Relaxed surfaces of La2W3Nb12O37 (C2/m)

Miller indices refer to the conventional cell with roughly a = 20.6 Å, b = 3.9 Å, c = 19.2 Å, beta = 108.5°. A slab's termination, or an adsorbate's site, needn't be the most stable one. Unless it was free, the lattice is the bulk crystal's, which may come from another functional.

A (001) slab (2 La, 12 Nb, 37 O and 3 W atoms), relaxed in PBEsol:
54
Lattice="3.9092 0 0 -1.9546 10.2435 0 0 0 32.0131" pbc="T T F"
O 1.955 4.274 7.815
O 0 5.981 7.832
O 1.955 8.236 7.926
O 0 2.001 7.951
O 0 10.241 7.962
Nb 0 3.828 8.249
Nb 0 -0.001 8.309
Nb 1.955 6.421 8.278
O 0 3.887 10.037
O 0 0.008 10.114
O 1.955 6.377 10.054
O 0 6.032 12.026
W 0 0.031 12.087
O 1.955 0.085 12.142
O 0 1.993 12.106
Nb 0 3.921 12.071
O 1.955 4.125 12.116
Nb 1.955 6.505 12.137
O 1.955 8.324 12.097
La 1.955 1.942 13.977
O 0 3.728 14.046
O 1.955 6.352 14.026
O 0 0.151 14.06
O 1.955 4.152 15.926
Nb 1.955 6.368 15.917
W 0 0 16.007
O 1.955 0 16.007
O 0 1.964 15.997
O 1.955 8.28 16.016
Nb 0 3.875 16.096
O 0 6.091 16.087
O 0 3.891 17.987
O 1.955 6.516 17.968
La 0 8.302 18.036
O 1.955 10.093 17.953
O 0 1.919 19.916
Nb 0 3.739 19.876
O 0 6.118 19.897
Nb 1.955 6.323 19.942
O 1.955 8.251 19.907
O 0 10.158 19.871
W 1.955 10.213 19.926
O 1.955 4.212 19.987
O 1.955 10.236 21.899
O 0 3.866 21.959
O 1.955 6.357 21.976
Nb 0 0.001 23.704
Nb 0 3.823 23.735
Nb 1.955 6.415 23.764
O 1.955 0.002 24.051
O 0 2.007 24.087
O 1.955 8.242 24.062
O 1.955 4.263 24.181
O 0 5.97 24.198

A (20-1) slab (4 La, 24 Nb, 74 O and 6 W atoms), relaxed in PBEsol:
108
Lattice="3.9092 0 0 1.9546 18.6557 0 0 0 37.4046" pbc="T T F"
O 1.955 11.367 7.787
Nb 3.909 11.042 8.264
O 3.909 9.249 8.468
O 1.955 7.368 8.932
O 3.909 5.412 9.142
Nb 3.909 7.382 9.252
O 3.909 11.693 9.938
O 1.955 3.471 9.993
Nb 3.909 3.776 10.06
O 3.909 1.781 10.593
O 3.909 18.555 10.715
Nb 1.955 18.423 10.923
O 3.909 7.817 11.003
O 1.955 16.442 10.952
O 3.909 14.328 11.493
O 1.955 12.626 11.758
Nb 1.955 14.761 11.787
O 3.909 4.18 11.88
Nb 3.909 12.11 11.935
La 1.955 2.139 12.231
O 3.909 10.294 12.339
O 3.909 0.219 12.724
O 1.955 8.379 12.939
W 3.909 8.427 12.877
O 3.909 6.539 13.536
O 1.955 15.255 13.514
O 1.955 4.594 13.8
W 3.909 4.586 13.808
O 3.909 12.672 13.835
O 3.909 2.654 14.019
O 1.955 0.801 14.546
W 3.909 0.778 14.614
O 3.909 8.897 14.769
O 1.955 17.537 15.185
La 1.955 6.954 15.258
O 3.909 15.265 15.485
Nb 1.955 15.75 15.468
Nb 3.909 13.047 15.641
O 3.909 5.04 15.684
O 1.955 13.496 15.965
O 3.909 11.285 16.201
O 3.909 1.304 16.478
Nb 3.909 9.38 16.621
O 3.909 7.36 16.898
O 1.955 9.312 16.857
O 1.955 15.764 17.519
Nb 3.909 5.425 17.626
O 1.955 5.622 17.616
O 3.909 13.669 17.787
O 3.909 3.591 18.038
Nb 1.955 13.524 18.188
Nb 3.909 1.691 18.251
O 1.955 11.779 18.633
O 1.955 1.709 18.703
O 3.909 9.776 18.702
O 1.955 18.361 18.772
Nb 1.955 9.794 19.154
Nb 1.955 16.617 19.216
O 1.955 7.894 19.366
O 3.909 16.471 19.617
O 3.909 5.863 19.788
Nb 1.955 6.06 19.779
O 1.955 14.376 19.886
O 3.909 2.173 20.548
O 1.955 4.125 20.507
Nb 1.955 2.105 20.784
O 1.955 10.181 20.927
O 1.955 0.2 21.204
O 1.955 16.644 21.439
O 1.955 6.445 21.72
Nb 3.909 17.093 21.764
Nb 1.955 14.39 21.937
O 3.909 14.876 21.92
La 3.909 4.531 22.146
O 1.955 12.604 22.22
O 1.955 2.588 22.636
W 1.955 10.708 22.79
O 3.909 10.684 22.858
O 1.955 8.831 23.385
W 1.955 6.899 23.597
O 3.909 6.891 23.605
O 3.909 17.469 23.569
O 1.955 4.946 23.869
O 1.955 14.886 23.891
W 1.955 3.058 24.527
O 3.909 3.106 24.466
O 1.955 11.266 24.68
O 1.955 1.191 25.065
La 3.909 9.346 25.173
O 1.955 7.305 25.525
Nb 3.909 18.031 25.469
Nb 1.955 15.38 25.618
O 1.955 17.515 25.647
O 3.909 15.812 25.912
O 1.955 3.668 26.402
Nb 1.955 11.718 26.482
O 1.955 13.699 26.453
O 3.909 11.586 26.689
O 1.955 9.704 26.812
Nb 1.955 7.709 27.345
O 3.909 8.014 27.412
O 3.909 18.447 27.467
Nb 1.955 4.103 28.152
O 1.955 6.073 28.263
O 3.909 4.117 28.473
O 1.955 2.236 28.937
Nb 1.955 0.443 29.141
O 3.909 0.118 29.617
